Relaxed surfaces of TiV2Ge2O10 (P42/mnm)

Miller indices refer to the conventional cell with roughly a = 4.5 Å, c = 14.7 Å. A slab's termination, or an adsorbate's site, needn't be the most stable one. Unless it was free, the lattice is the bulk crystal's, which may come from another functional.

A (110) slab with OH added as an adsorbate (Ge12HO61Ti6V12, net moment 1 μB), relaxed in r2SCAN+U with the first 30 atoms held:
92
Lattice="6.3231 0 0 0 14.6206 0 0 0 23.5645" pbc="T T F"
O 6.32 2.963 5.983
O 6.322 8.817 6.02
O 6.317 0.031 6.099
O 6.32 5.721 6.129
O 6.322 11.614 6.223
V 6.321 4.248 7.027
O 1.989 7.264 7.123
O 4.333 7.265 7.128
V 6.317 10.092 7.052
O 1.944 1.492 7.164
O 4.369 1.494 7.16
O 1.981 4.41 7.165
O 4.337 4.41 7.166
O 1.958 10.091 7.182
O 4.372 10.086 7.193
O 1.909 13.189 7.192
O 4.401 13.178 7.181
Ge 6.317 13.229 7.221
Ge 6.316 1.407 7.281
Ti 6.322 7.185 7.379
Ge 3.16 5.828 7.463
Ge 3.16 8.723 7.473
V 3.159 11.661 7.467
Ti 3.154 14.587 7.468
V 3.158 2.909 7.557
O 6.319 2.907 8.438
O 6.322 5.871 8.637
O 0.003 8.765 8.551
O 6.313 14.615 8.572
O 6.319 11.802 8.658
O 3.161 5.888 9.233
O 3.159 8.696 9.238
O 3.164 2.833 9.275
O 3.166 11.775 9.329
O 3.168 14.616 9.312
V 0.002 11.671 10.39
O 1.299 1.474 10.503
O 5.025 1.479 10.525
O 1.222 4.433 10.528
V 3.161 4.418 10.516
O 5.098 4.428 10.539
Ti 3.158 7.328 10.549
Ge 6.321 8.774 10.513
O 1.218 10.182 10.547
V 3.161 10.232 10.519
Ti 0.002 14.603 10.538
Ge 3.162 1.373 10.627
Ge 6.321 5.844 10.565
O 1.203 7.306 10.552
O 5.116 7.306 10.552
O 5.103 10.184 10.554
O 1.285 13.162 10.587
Ge 3.163 13.198 10.587
O 5.038 13.157 10.608
V 0.006 2.941 10.688
O 3.141 2.88 11.785
O 3.157 5.904 11.842
O 3.14 11.752 11.824
O 3.159 14.608 11.814
O 3.158 8.743 11.854
O 0.029 2.869 12.44
O 0.035 0.043 12.519
O 6.322 5.829 12.544
O 6.321 8.743 12.454
O 0.027 11.702 12.637
V 3.17 2.954 13.514
V 3.16 11.716 13.535
Ge 3.158 5.893 13.607
Ge 3.159 8.794 13.627
Ti 6.321 7.443 13.715
Ge 0.006 1.448 13.822
O 4.409 1.582 13.801
O 4.409 13.098 13.841
Ge 0.006 13.232 13.765
O 1.934 1.567 13.911
O 1.978 4.487 13.902
O 4.34 4.483 13.89
O 1.982 10.2 13.939
O 4.341 10.207 13.92
O 1.927 13.113 13.945
V 0.005 4.524 14.03
O 1.989 7.337 13.957
O 4.329 7.337 13.957
Ti 3.171 0.013 14.116
V 0.001 10.372 14.056
O 6.312 3.034 14.882
O 6.281 0.018 14.959
O 6.32 8.887 14.958
O 6.316 5.792 15.068
O 6.311 11.654 15.096
O 3.522 0.033 15.857
H 4.476 14.595 16.058

A (110) slab with OH added as an adsorbate (Ge12HO61Ti6V12, net moment 1 μB), relaxed in r2SCAN+U with the first 30 atoms held:
92
Lattice="6.3231 0 0 0 14.6206 0 0 0 23.5645" pbc="T T F"
O 6.32 2.963 5.983
O 6.322 8.817 6.02
O 6.317 0.031 6.099
O 6.32 5.721 6.129
O 6.322 11.614 6.223
V 6.321 4.248 7.027
O 1.989 7.264 7.123
O 4.333 7.265 7.128
V 6.317 10.092 7.052
O 1.944 1.492 7.164
O 4.369 1.494 7.16
O 1.981 4.41 7.165
O 4.337 4.41 7.166
O 1.958 10.091 7.182
O 4.372 10.086 7.193
O 1.909 13.189 7.192
O 4.401 13.178 7.181
Ge 6.317 13.229 7.221
Ge 6.316 1.407 7.281
Ti 6.322 7.185 7.379
Ge 3.16 5.828 7.463
Ge 3.16 8.723 7.473
V 3.159 11.661 7.467
Ti 3.154 14.587 7.468
V 3.158 2.909 7.557
O 6.319 2.907 8.438
O 6.322 5.871 8.637
O 0.003 8.765 8.551
O 6.313 14.615 8.572
O 6.319 11.802 8.658
O 3.161 5.889 9.233
O 3.159 8.698 9.238
O 3.163 2.834 9.273
O 3.164 11.775 9.326
O 3.167 14.618 9.311
V 6.322 11.672 10.389
O 1.298 1.475 10.502
O 5.024 1.479 10.522
O 1.222 4.434 10.529
V 3.159 4.422 10.517
O 5.098 4.429 10.538
Ge 6.321 8.776 10.515
O 1.217 10.184 10.55
V 3.159 10.234 10.521
Ti 0.002 14.606 10.539
Ge 3.162 1.375 10.626
Ge 6.321 5.844 10.566
O 1.202 7.307 10.553
Ti 3.159 7.33 10.55
O 5.116 7.307 10.553
O 5.102 10.185 10.555
O 1.286 13.162 10.589
Ge 3.162 13.201 10.587
O 5.037 13.159 10.607
V 0.002 2.941 10.685
O 3.142 2.882 11.784
O 3.158 5.908 11.842
O 3.143 11.754 11.826
O 3.158 14.611 11.814
O 3.158 8.745 11.856
O 0.025 2.869 12.437
O 0.033 0.047 12.519
O 6.321 5.83 12.546
O 6.322 8.747 12.457
O 0.023 11.709 12.643
V 3.165 2.957 13.515
V 3.163 11.722 13.538
Ge 3.158 5.897 13.608
Ge 3.159 8.797 13.63
Ti 6.321 7.45 13.718
Ge 0.005 1.452 13.819
O 4.405 1.586 13.808
Ge 0.006 13.239 13.771
O 1.935 1.571 13.907
O 1.978 4.493 13.905
O 4.34 4.488 13.894
O 1.981 10.204 13.942
O 4.34 10.211 13.925
O 1.928 13.121 13.947
O 4.408 13.105 13.85
V 0.003 4.529 14.031
O 1.989 7.342 13.96
O 4.328 7.342 13.96
Ti 3.171 0.021 14.123
V 0.004 10.382 14.061
O 6.314 3.037 14.88
O 6.282 0.028 14.96
O 6.318 8.893 14.96
O 6.317 5.793 15.073
O 6.313 11.664 15.099
O 3.488 0.058 15.873
H 4.435 0.043 16.102

A (110) slab with O added as an adsorbate (Ge12O61Ti6V12), relaxed in r2SCAN+U with the first 30 atoms held:
91
Lattice="6.3231 0 0 0 14.6206 0 0 0 23.5645" pbc="T T F"
O 6.32 2.963 5.983
O 6.322 8.817 6.02
O 6.317 0.031 6.099
O 6.32 5.721 6.129
O 6.322 11.614 6.223
V 6.321 4.248 7.027
O 1.989 7.264 7.123
O 4.333 7.265 7.128
V 6.317 10.092 7.052
O 1.944 1.492 7.164
O 4.369 1.494 7.16
O 1.981 4.41 7.165
O 4.337 4.41 7.166
O 1.958 10.091 7.182
O 4.372 10.086 7.193
O 1.909 13.189 7.192
O 4.401 13.178 7.181
Ge 6.317 13.229 7.221
Ge 6.316 1.407 7.281
Ti 6.322 7.185 7.379
Ge 3.16 5.828 7.463
Ge 3.16 8.723 7.473
V 3.159 11.661 7.467
Ti 3.154 14.587 7.468
V 3.158 2.909 7.557
O 6.319 2.907 8.438
O 6.322 5.871 8.637
O 0.003 8.765 8.551
O 6.313 14.615 8.572
O 6.319 11.802 8.658
O 3.158 5.871 9.238
O 3.157 8.69 9.237
O 3.156 0.005 9.321
O 3.156 2.845 9.268
O 3.156 11.753 9.307
V 6.318 11.653 10.413
O 1.288 1.464 10.513
O 5.022 1.467 10.509
O 1.212 4.43 10.524
O 5.104 4.433 10.522
Ge 6.321 8.772 10.513
O 1.214 10.177 10.54
V 3.158 10.225 10.543
O 5.101 10.174 10.536
Ge 3.154 13.136 10.54
Ti 6.313 14.601 10.515
Ge 3.155 1.454 10.589
V 6.318 2.958 10.634
V 3.158 4.403 10.553
Ge 6.32 5.852 10.57
O 1.198 7.308 10.556
Ti 3.159 7.321 10.551
O 5.119 7.308 10.554
O 1.289 13.197 10.586
O 5.021 13.194 10.582
O 3.159 0.007 11.781
O 3.16 2.876 11.783
O 3.158 5.914 11.848
O 3.157 11.767 11.811
O 3.159 8.729 11.851
O 6.313 2.871 12.418
O -0.001 5.844 12.544
O 6.318 8.76 12.478
O 6.313 11.707 12.501
O 6.298 0.031 12.626
Ti 3.149 0.024 13.623
V 3.157 2.969 13.637
Ge 3.158 5.9 13.616
Ge 3.156 8.794 13.625
V 3.152 11.712 13.609
Ge 6.315 1.548 13.745
Ti 6.319 7.429 13.732
Ge 6.31 13.097 13.684
O 1.883 1.453 13.917
O 4.418 1.459 13.942
O 1.955 4.535 13.915
O 4.369 4.54 13.91
O 1.958 10.174 13.913
O 4.352 10.175 13.916
O 1.893 13.21 13.92
O 4.408 13.207 13.935
V 6.315 4.564 14.04
O 1.986 7.345 13.96
O 4.329 7.345 13.959
V 6.316 10.275 14.017
O 6.321 3.042 14.875
O 6.318 8.86 14.991
O 6.317 11.704 14.962
O 6.306 0.033 15.09
O 6.321 5.824 15.088
O 0.71 0.043 16.178

A (110) slab with O added as an adsorbate (Ge12O61Ti6V12), relaxed in r2SCAN+U with the first 30 atoms held:
91
Lattice="6.3231 0 0 0 14.6206 0 0 0 23.5645" pbc="T T F"
O 6.32 2.963 5.983
O 6.322 8.817 6.02
O 6.317 0.031 6.099
O 6.32 5.721 6.129
O 6.322 11.614 6.223
V 6.321 4.248 7.027
O 1.989 7.264 7.123
O 4.333 7.265 7.128
V 6.317 10.092 7.052
O 1.944 1.492 7.164
O 4.369 1.494 7.16
O 1.981 4.41 7.165
O 4.337 4.41 7.166
O 1.958 10.091 7.182
O 4.372 10.086 7.193
O 1.909 13.189 7.192
O 4.401 13.178 7.181
Ge 6.317 13.229 7.221
Ge 6.316 1.407 7.281
Ti 6.322 7.185 7.379
Ge 3.16 5.828 7.463
Ge 3.16 8.723 7.473
V 3.159 11.661 7.467
Ti 3.154 14.587 7.468
V 3.158 2.909 7.557
O 6.319 2.907 8.438
O 6.322 5.871 8.637
O 0.003 8.765 8.551
O 6.313 14.615 8.572
O 6.319 11.802 8.658
O 3.159 5.885 9.237
O 3.157 8.706 9.241
O 3.159 0.005 9.295
O 3.158 2.834 9.277
O 3.16 11.776 9.336
V 6.32 11.68 10.388
O 1.29 1.481 10.516
O 5.026 1.482 10.518
O 1.219 4.433 10.547
V 3.157 4.414 10.53
O 5.097 4.433 10.546
Ti 3.158 7.323 10.545
Ge 6.322 8.782 10.51
V 3.159 10.24 10.528
Ti 6.319 14.612 10.533
Ge 3.157 1.372 10.64
Ge 6.32 5.846 10.562
O 1.202 7.313 10.553
O 5.117 7.314 10.551
O 1.219 10.189 10.556
O 5.1 10.188 10.554
O 1.281 13.158 10.586
Ge 3.158 13.218 10.571
O 5.035 13.156 10.587
V 6.318 2.94 10.714
O 3.158 2.865 11.802
O 3.16 5.912 11.847
O 3.158 14.597 11.783
O 3.16 8.75 11.851
O 3.159 11.764 11.857
O 6.318 0.027 12.517
O 6.32 2.867 12.465
O 6.32 5.854 12.543
O 6.32 8.762 12.464
O 6.32 11.723 12.617
V 3.158 2.939 13.542
Ge 3.16 5.892 13.613
Ge 3.16 8.8 13.621
V 3.158 11.781 13.561
Ti 6.321 7.419 13.694
Ge 6.319 13.208 13.743
Ge 6.32 1.437 13.852
O 1.909 1.604 13.93
O 4.408 1.605 13.934
O 1.977 4.494 13.905
O 4.344 4.493 13.904
O 1.994 10.226 13.919
O 4.324 10.226 13.92
O 1.934 12.966 13.946
O 4.383 12.966 13.948
O 1.989 7.352 13.957
O 4.33 7.351 13.958
V 6.32 4.509 14.057
V 6.319 10.345 14.052
Ti 3.158 0.06 14.403
O 6.322 3.047 14.921
O 6.321 14.578 14.929
O 6.321 8.895 14.962
O 6.322 5.798 15.073
O 6.321 11.638 15.071
O 3.156 0.011 16.002

A (110) slab with O added as an adsorbate (Ge12O61Ti6V12), relaxed in r2SCAN+U with the first 30 atoms held:
91
Lattice="6.3231 0 0 0 14.6206 0 0 0 23.5645" pbc="T T F"
O 6.32 2.963 5.983
O 6.322 8.817 6.02
O 6.317 0.031 6.099
O 6.32 5.721 6.129
O 6.322 11.614 6.223
V 6.321 4.248 7.027
O 1.989 7.264 7.123
O 4.333 7.265 7.128
V 6.317 10.092 7.052
O 1.944 1.492 7.164
O 4.369 1.494 7.16
O 1.981 4.41 7.165
O 4.337 4.41 7.166
O 1.958 10.091 7.182
O 4.372 10.086 7.193
O 1.909 13.189 7.192
O 4.401 13.178 7.181
Ge 6.317 13.229 7.221
Ge 6.316 1.407 7.281
Ti 6.322 7.185 7.379
Ge 3.16 5.828 7.463
Ge 3.16 8.723 7.473
V 3.159 11.661 7.467
Ti 3.154 14.587 7.468
V 3.158 2.909 7.557
O 6.319 2.907 8.438
O 6.322 5.871 8.637
O 0.003 8.765 8.551
O 6.313 14.615 8.572
O 6.319 11.802 8.658
O 3.158 5.891 9.23
O 3.157 8.718 9.235
O 3.16 11.721 9.165
O 3.159 2.843 9.269
O 3.16 14.617 9.286
V 6.32 11.685 10.419
O 1.291 1.489 10.49
O 5.026 1.49 10.493
O 1.222 4.439 10.531
V 3.159 4.422 10.526
O 5.096 4.44 10.53
O 1.204 7.316 10.539
O 5.114 7.316 10.537
Ge 6.32 8.778 10.546
O 1.223 10.189 10.519
V 3.158 10.22 10.495
O 5.094 10.188 10.516
O 1.306 13.164 10.54
O 5.011 13.163 10.542
Ti 6.32 0.018 10.565
Ge 3.159 1.411 10.635
Ge 6.321 5.849 10.582
Ti 3.159 7.311 10.569
V 6.32 2.953 10.709
Ge 3.158 13.274 10.673
O 3.158 11.762 11.748
O 3.158 0.043 11.801
O 3.158 2.886 11.786
O 3.159 5.917 11.847
O 3.16 8.746 11.835
O 6.321 2.883 12.448
O 6.32 8.756 12.449
O 6.321 0.044 12.493
O 6.321 5.855 12.528
O 6.321 11.71 12.559
V 3.159 2.937 13.548
V 3.159 11.747 13.518
Ge 3.16 5.895 13.623
Ge 3.16 8.805 13.617
Ti 6.321 7.432 13.73
Ge 6.321 13.217 13.768
Ge 6.321 1.451 13.866
O 1.909 1.628 13.919
O 4.41 1.628 13.918
O 1.973 4.505 13.904
O 4.345 4.504 13.904
O 1.99 7.349 13.948
O 4.328 7.349 13.948
O 1.978 10.203 13.898
O 4.34 10.204 13.898
O 1.913 13.055 13.9
O 4.406 13.055 13.899
V 6.32 4.529 14.044
V 6.321 10.349 14.012
Ti 3.16 0.024 14.415
O 6.32 0.002 14.931
O 6.322 3.074 14.911
O 6.321 8.893 14.947
O 6.322 11.638 15.035
O 6.321 5.828 15.057
O 3.16 0.021 16.016

A (110) slab with O added as an adsorbate (Ge12O61Ti6V12), relaxed in r2SCAN+U with the first 30 atoms held:
91
Lattice="6.3231 0 0 0 14.6206 0 0 0 23.5645" pbc="T T F"
O 6.32 2.963 5.983
O 6.322 8.817 6.02
O 6.317 0.031 6.099
O 6.32 5.721 6.129
O 6.322 11.614 6.223
V 6.321 4.248 7.027
O 1.989 7.264 7.123
O 4.333 7.265 7.128
V 6.317 10.092 7.052
O 1.944 1.492 7.164
O 4.369 1.494 7.16
O 1.981 4.41 7.165
O 4.337 4.41 7.166
O 1.958 10.091 7.182
O 4.372 10.086 7.193
O 1.909 13.189 7.192
O 4.401 13.178 7.181
Ge 6.317 13.229 7.221
Ge 6.316 1.407 7.281
Ti 6.322 7.185 7.379
Ge 3.16 5.828 7.463
Ge 3.16 8.723 7.473
V 3.159 11.661 7.467
Ti 3.154 14.587 7.468
V 3.158 2.909 7.557
O 6.319 2.907 8.438
O 6.322 5.871 8.637
O 0.003 8.765 8.551
O 6.313 14.615 8.572
O 6.319 11.802 8.658
O 3.157 5.891 9.23
O 3.16 2.833 9.27
O 3.155 8.747 9.256
O 3.18 11.747 9.33
O 3.163 14.61 9.292
V 6.311 11.735 10.407
O 1.295 1.487 10.497
O 5.026 1.488 10.503
O 1.224 4.435 10.525
V 3.159 4.406 10.523
O 5.094 4.434 10.526
O 1.205 7.316 10.529
O 5.107 7.311 10.526
Ge 6.308 8.767 10.517
O 1.269 10.173 10.513
V 3.138 10.245 10.501
O 5.053 10.18 10.513
Ti 0 0.034 10.557
Ge 3.161 1.375 10.637
Ge 6.32 5.841 10.573
Ti 3.154 7.293 10.556
O 1.274 13.159 10.564
Ge 3.157 13.216 10.606
O 5.043 13.159 10.573
V 6.321 2.951 10.702
O 3.159 2.868 11.783
O 3.158 5.915 11.84
O 3.165 8.77 11.813
O 3.157 11.727 11.771
O 3.157 14.605 11.776
O 6.322 2.884 12.442
O 6.322 8.757 12.416
O 0.001 0.04 12.501
O 6.322 5.85 12.509
O 0 11.687 12.572
V 3.161 2.93 13.539
V 3.162 11.737 13.544
Ge 3.161 5.891 13.616
Ge 3.162 8.803 13.607
Ti 6.322 7.436 13.708
Ge 0 13.22 13.769
Ge 6.322 1.446 13.862
O 1.91 1.621 13.914
O 4.411 1.619 13.909
O 1.975 4.502 13.894
O 4.346 4.501 13.894
O 1.992 7.348 13.924
O 4.33 7.347 13.926
O 1.98 10.195 13.907
O 4.341 10.196 13.909
O 1.911 13.04 13.911
O 4.411 13.043 13.905
V 6.322 4.527 14.03
V 0 10.356 14.013
Ti 3.16 0.02 14.405
O 0 0 14.935
O 0.001 3.074 14.901
O 0 8.876 14.928
O 6.318 5.831 15.037
O 6.322 11.625 15.053
O 3.163 0.021 16.006

A (110) slab with O2H added as an adsorbate (Ge12HO62Ti6V12, net moment 1 μB), relaxed in r2SCAN+U with the first 30 atoms held:
93
Lattice="6.3231 0 0 0 14.6206 0 0 0 23.5645" pbc="T T F"
O 6.32 2.963 5.983
O 6.322 8.817 6.02
O 6.317 0.031 6.099
O 6.32 5.721 6.129
O 6.322 11.614 6.223
V 6.321 4.248 7.027
O 1.989 7.264 7.123
O 4.333 7.265 7.128
V 6.317 10.092 7.052
O 1.944 1.492 7.164
O 4.369 1.494 7.16
O 1.981 4.41 7.165
O 4.337 4.41 7.166
O 1.958 10.091 7.182
O 4.372 10.086 7.193
O 1.909 13.189 7.192
O 4.401 13.178 7.181
Ge 6.317 13.229 7.221
Ge 6.316 1.407 7.281
Ti 6.322 7.185 7.379
Ge 3.16 5.828 7.463
Ge 3.16 8.723 7.473
V 3.159 11.661 7.467
Ti 3.154 14.587 7.468
V 3.158 2.909 7.557
O 6.319 2.907 8.438
O 6.322 5.871 8.637
O 0.003 8.765 8.551
O 6.313 14.615 8.572
O 6.319 11.802 8.658
O 3.156 5.886 9.233
O 3.159 8.696 9.237
O 3.161 0 9.304
O 3.157 2.83 9.272
O 3.162 11.781 9.329
V 0 11.665 10.394
O 1.287 1.481 10.512
O 5.026 1.474 10.512
O 1.217 4.431 10.524
V 3.157 4.416 10.517
O 5.096 4.434 10.515
Ge 6.321 8.776 10.509
O 1.219 10.177 10.539
V 3.157 10.238 10.519
O 5.102 10.18 10.55
Ti 6.32 14.6 10.526
Ge 3.156 1.369 10.639
V 6.315 2.945 10.641
Ge 6.319 5.847 10.562
O 1.201 7.307 10.554
Ti 3.158 7.33 10.55
O 5.117 7.309 10.551
O 1.279 13.169 10.59
Ge 3.159 13.207 10.598
O 5.041 13.164 10.606
O 3.164 2.88 11.785
O 3.159 5.905 11.839
O 3.143 11.759 11.83
O 3.155 14.609 11.806
O 3.158 8.743 11.85
O 6.295 2.899 12.416
O 6.314 5.836 12.54
O 0.005 8.752 12.466
O 0.015 0.036 12.564
O 0.04 11.671 12.58
V 3.138 2.937 13.528
V 3.184 11.734 13.548
Ge 3.154 5.888 13.605
Ge 3.166 8.794 13.624
Ge 6.311 1.518 13.736
Ti 0 7.429 13.711
Ge 0.015 13.157 13.701
O 1.873 1.605 13.836
O 4.406 1.575 13.879
O 1.966 4.485 13.891
O 4.332 4.49 13.906
O 1.992 10.194 13.94
O 4.351 10.203 13.914
O 4.452 13.079 13.858
V 6.305 4.53 14.033
O 1.988 7.335 13.954
O 4.33 7.339 13.953
V 0.02 10.332 14.041
O 1.912 13.112 13.965
Ti 3.152 0.028 14.314
O 6.304 3.044 14.882
O 0.02 0.039 14.988
O 0 8.88 14.968
O 0.003 11.651 15.047
O 6.317 5.799 15.069
H 5.562 0.021 15.585
O 2.809 0.638 16.006
O 3.824 14.265 15.996

A (110) slab with O2H added as an adsorbate (Ge12HO62Ti6V12, net moment 1 μB), relaxed in r2SCAN+U with the first 30 atoms held:
93
Lattice="6.3231 0 0 0 14.6206 0 0 0 23.5645" pbc="T T F"
O 6.32 2.963 5.983
O 6.322 8.817 6.02
O 6.317 0.031 6.099
O 6.32 5.721 6.129
O 6.322 11.614 6.223
V 6.321 4.248 7.027
O 1.989 7.264 7.123
O 4.333 7.265 7.128
V 6.317 10.092 7.052
O 1.944 1.492 7.164
O 4.369 1.494 7.16
O 1.981 4.41 7.165
O 4.337 4.41 7.166
O 1.958 10.091 7.182
O 4.372 10.086 7.193
O 1.909 13.189 7.192
O 4.401 13.178 7.181
Ge 6.317 13.229 7.221
Ge 6.316 1.407 7.281
Ti 6.322 7.185 7.379
Ge 3.16 5.828 7.463
Ge 3.16 8.723 7.473
V 3.159 11.661 7.467
Ti 3.154 14.587 7.468
V 3.158 2.909 7.557
O 6.319 2.907 8.438
O 6.322 5.871 8.637
O 0.003 8.765 8.551
O 6.313 14.615 8.572
O 6.319 11.802 8.658
O 3.159 5.886 9.235
O 3.159 8.697 9.238
O 3.162 2.843 9.276
O 3.163 11.769 9.328
O 3.163 14.609 9.316
V 0 11.665 10.391
O 1.3 1.489 10.491
O 5.018 1.486 10.506
O 1.222 4.432 10.539
V 3.16 4.424 10.528
O 5.097 4.431 10.541
Ti 3.159 7.33 10.549
Ge 6.321 8.773 10.509
O 1.218 10.178 10.539
V 3.161 10.234 10.532
O 5.102 10.179 10.543
Ti 6.321 14.608 10.531
Ge 3.158 1.387 10.598
Ge 6.321 5.843 10.569
O 1.202 7.305 10.555
O 5.116 7.305 10.553
O 1.286 13.163 10.598
Ge 3.16 13.176 10.603
O 5.034 13.162 10.609
V 6.322 2.94 10.697
O 3.152 0.011 11.807
O 3.156 2.875 11.802
O 3.16 5.91 11.847
O 3.152 11.727 11.839
O 3.159 8.744 11.859
O 0.005 2.866 12.448
O 0.026 0.1 12.479
O 6.32 8.75 12.453
O 6.321 5.832 12.553
O 0.015 11.677 12.596
V 3.162 2.968 13.531
Ge 3.16 5.908 13.613
Ge 3.158 8.81 13.631
V 3.169 11.747 13.589
O 4.443 13.169 13.64
Ti 6.32 7.464 13.725
O 1.897 13.149 13.732
Ge 0.009 13.26 13.686
Ge 0.006 1.456 13.846
O 1.944 1.578 13.926
O 4.388 1.579 13.906
O 1.981 4.5 13.909
O 4.341 4.499 13.907
O 1.976 10.216 13.937
O 4.341 10.213 13.937
Ti 3.173 14.614 13.948
V 0 4.541 14.036
O 1.989 7.351 13.964
O 4.329 7.351 13.965
V 0.005 10.395 14.033
O 6.322 3.047 14.889
O 6.316 14.618 14.916
O 6.32 8.911 14.952
O 6.321 5.804 15.078
O 6.28 11.703 15.053
O 3.268 14.018 15.733
O 3.308 12.592 15.85
H 4.218 12.463 16.172

A (110) slab with O2H added as an adsorbate (Ge12HO62Ti6V12, net moment 1 μB), relaxed in r2SCAN+U with the first 30 atoms held:
93
Lattice="6.3231 0 0 0 14.6206 0 0 0 23.5645" pbc="T T F"
O 6.32 2.963 5.983
O 6.322 8.817 6.02
O 6.317 0.031 6.099
O 6.32 5.721 6.129
O 6.322 11.614 6.223
V 6.321 4.248 7.027
O 1.989 7.264 7.123
O 4.333 7.265 7.128
V 6.317 10.092 7.052
O 1.944 1.492 7.164
O 4.369 1.494 7.16
O 1.981 4.41 7.165
O 4.337 4.41 7.166
O 1.958 10.091 7.182
O 4.372 10.086 7.193
O 1.909 13.189 7.192
O 4.401 13.178 7.181
Ge 6.317 13.229 7.221
Ge 6.316 1.407 7.281
Ti 6.322 7.185 7.379
Ge 3.16 5.828 7.463
Ge 3.16 8.723 7.473
V 3.159 11.661 7.467
Ti 3.154 14.587 7.468
V 3.158 2.909 7.557
O 6.319 2.907 8.438
O 6.322 5.871 8.637
O 0.003 8.765 8.551
O 6.313 14.615 8.572
O 6.319 11.802 8.658
O 3.159 5.888 9.234
O 3.158 8.697 9.238
O 3.16 2.837 9.275
O 3.161 11.773 9.326
O 3.162 14.615 9.314
V 6.321 11.669 10.39
O 1.298 1.481 10.505
O 5.019 1.481 10.514
O 1.221 4.432 10.537
V 3.158 4.424 10.521
O 5.097 4.432 10.538
Ge 6.322 8.775 10.513
O 1.217 10.183 10.548
V 3.159 10.232 10.524
O 5.102 10.183 10.549
Ti 6.321 14.607 10.54
Ge 3.159 1.382 10.613
Ge 6.32 5.844 10.568
O 1.203 7.306 10.554
Ti 3.159 7.33 10.551
O 5.116 7.307 10.552
O 1.285 13.163 10.598
Ge 3.159 13.191 10.586
O 5.033 13.161 10.604
V 6.321 2.942 10.695
O 3.153 2.881 11.792
O 3.159 5.91 11.845
O 3.153 11.745 11.83
O 3.155 14.617 11.812
O 3.159 8.745 11.857
O 0.003 2.868 12.444
O 0.012 0.065 12.505
O 6.32 5.832 12.55
O 6.322 8.747 12.455
O 0.008 11.698 12.629
V 3.159 2.971 13.522
V 3.167 11.727 13.55
Ge 3.158 5.904 13.611
Ge 3.158 8.802 13.632
Ti 6.32 7.456 13.721
Ge 0.001 13.245 13.749
Ge 6.317 1.45 13.843
O 4.411 13.127 13.808
O 1.929 1.589 13.9
O 4.389 1.589 13.871
O 1.977 4.499 13.906
O 4.338 4.498 13.903
O 1.98 10.21 13.938
O 4.342 10.209 13.932
O 1.916 13.117 13.859
Ti 3.151 0.018 14.012
V 6.321 4.536 14.036
O 1.988 7.346 13.963
O 4.328 7.347 13.963
V 0.001 10.387 14.054
O 6.313 0.011 14.944
O 6.316 3.044 14.887
O 6.319 8.899 14.96
O 6.319 5.799 15.077
O 6.307 11.677 15.088
O 3.272 14.448 15.828
O 3.405 13.142 16.36
H 4.322 13.178 16.683

A (110) slab with O2H added as an adsorbate (Ge12HO62Ti6V12, net moment 1 μB), relaxed in r2SCAN+U with the first 30 atoms held:
93
Lattice="6.3231 0 0 0 14.6206 0 0 0 23.5645" pbc="T T F"
O 6.32 2.963 5.983
O 6.322 8.817 6.02
O 6.317 0.031 6.099
O 6.32 5.721 6.129
O 6.322 11.614 6.223
V 6.321 4.248 7.027
O 1.989 7.264 7.123
O 4.333 7.265 7.128
V 6.317 10.092 7.052
O 1.944 1.492 7.164
O 4.369 1.494 7.16
O 1.981 4.41 7.165
O 4.337 4.41 7.166
O 1.958 10.091 7.182
O 4.372 10.086 7.193
O 1.909 13.189 7.192
O 4.401 13.178 7.181
Ge 6.317 13.229 7.221
Ge 6.316 1.407 7.281
Ti 6.322 7.185 7.379
Ge 3.16 5.828 7.463
Ge 3.16 8.723 7.473
V 3.159 11.661 7.467
Ti 3.154 14.587 7.468
V 3.158 2.909 7.557
O 6.319 2.907 8.438
O 6.322 5.871 8.637
O 0.003 8.765 8.551
O 6.313 14.615 8.572
O 6.319 11.802 8.658
O 3.159 5.888 9.234
O 3.158 8.698 9.238
O 3.159 2.836 9.274
O 3.16 11.773 9.326
O 3.16 14.616 9.315
V 6.32 11.67 10.389
O 1.297 1.479 10.508
O 5.019 1.48 10.512
O 1.221 4.432 10.536
V 3.159 4.424 10.519
O 5.097 4.432 10.535
Ge 6.321 8.775 10.515
V 3.159 10.232 10.523
O 5.102 10.184 10.55
Ti 6.319 14.607 10.542
Ge 3.158 1.382 10.616
Ge 6.321 5.844 10.569
O 1.203 7.306 10.553
Ti 3.159 7.331 10.55
O 5.116 7.307 10.551
O 1.216 10.185 10.551
O 1.284 13.162 10.599
Ge 3.157 13.192 10.585
O 5.031 13.161 10.601
V 6.32 2.942 10.692
O 3.157 2.882 11.788
O 3.159 5.91 11.844
O 3.157 11.748 11.829
O 3.157 14.616 11.815
O 3.159 8.745 11.857
O 6.322 2.868 12.441
O 6.321 0.058 12.507
O 6.32 5.83 12.549
O 6.32 8.746 12.453
O 6.321 11.705 12.64
V 3.159 2.971 13.519
V 3.159 11.722 13.546
Ge 3.159 5.905 13.61
Ge 3.158 8.801 13.632
Ti 6.32 7.459 13.722
Ge 6.32 1.454 13.837
Ge 6.319 13.247 13.766
O 1.93 1.592 13.881
O 4.388 1.591 13.875
O 1.977 4.5 13.905
O 4.339 4.499 13.905
O 1.978 10.208 13.936
O 4.338 10.208 13.937
O 1.917 13.116 13.863
O 4.401 13.118 13.854
Ti 3.157 0.017 14.017
V 6.321 4.538 14.035
O 1.988 7.346 13.962
O 4.328 7.346 13.963
V 6.32 10.389 14.059
O 6.321 0.023 14.945
O 6.319 3.045 14.885
O 6.32 8.896 14.962
O 6.32 5.799 15.079
O 6.318 11.669 15.098
O 3.182 14.511 15.845
O 3.208 13.215 16.408
H 3.255 13.434 17.35
